CsAgCaTe2 (I-4m2)

This crystal was modelled from CsAgCdTe2 (I-4m2; itself a constructed crystal) by replacing Cd by Ca.

How was it computed?
We optimised the atoms and lattice with plane-wave r2SCAN in our DFT code, keeping the symmetry. We then ran the hybrid HSE06 (VASP) on the result. For comparison we relaxed it with PBEsol (our DFT code) and the machine-learned potential PET-OMat-S+D3(BJ).

Computing times, on virtual CPUs of a shared AMD EPYC server
Method | k-points | One run
r2SCAN (our DFT code) | 6×6×6 | 60 s on 1 CPU
PBEsol (our DFT code) | 6×6×6 | 42 s on 1 CPU
MS2 (GPAW) | 6×6×6 | not given
mBEEF (VASP) | 6×6×6 | not given
HSE06 (VASP) | 3×3×3 | not given
HSEsol (VASP) | 3×3×3 | not given
PET-OMat-S+D3(BJ) | n/a | under 1 s on 1 CPU
One run is the wall time to compute the 5-atom cell from scratch, at fixed geometry with those k-points, plus any analysis of its bands, orbitals and charges, which differs between methods.

Spin-orbit coupling is left out of the properties listed below, though the crystal holds Te.

Where are the atoms?
data_CsAgCaTe2
_symmetry_space_group_name_H-M 'I-4m2'
_symmetry_Int_Tables_number 119
_cell_length_a 4.831
_cell_length_b 4.831
_cell_length_c 16.114
_cell_angle_alpha 90
_cell_angle_beta 90
_cell_angle_gamma 90
loop_
_atom_site_label
_atom_site_fract_x
_atom_site_fract_y
_atom_site_fract_z
Ag1 0.5 0 0.25
Ca1 0 0.5 0.25
Te1 0 0 0.3593
Cs1 0 0 0

What does the calculation predict?
Property | Method and value
Band gap (eV) | r2SCAN gives 2.20, HSE06 gives 2.57, PBEsol gives 1.67
Formation energy (eV/atom) | r2SCAN gives −1.199, PBEsol gives −1.003, PET-OMat-S+D3(BJ) gives −1.004
Volume per atom (Å³) | r2SCAN gives 37.61, PBEsol gives 35.33, PET-OMat-S+D3(BJ) gives 35.58
Mean static permittivity | r2SCAN gives 9.8, PBEsol gives 10.6
Bulk modulus (GPa) | PBEsol gives 19, PET-OMat-S+D3(BJ) gives 19
Harmonic-mean electron mass (m_e) | r2SCAN gives 0.230, PBEsol gives 0.193
Harmonic-mean hole mass (m_e) | r2SCAN gives 0.97, PBEsol gives 0.61

In r2SCAN the valence edge is mainly Te p.

What is known of its stability?
At 0 K, r2SCAN finds no imaginary vibration at the zone centre.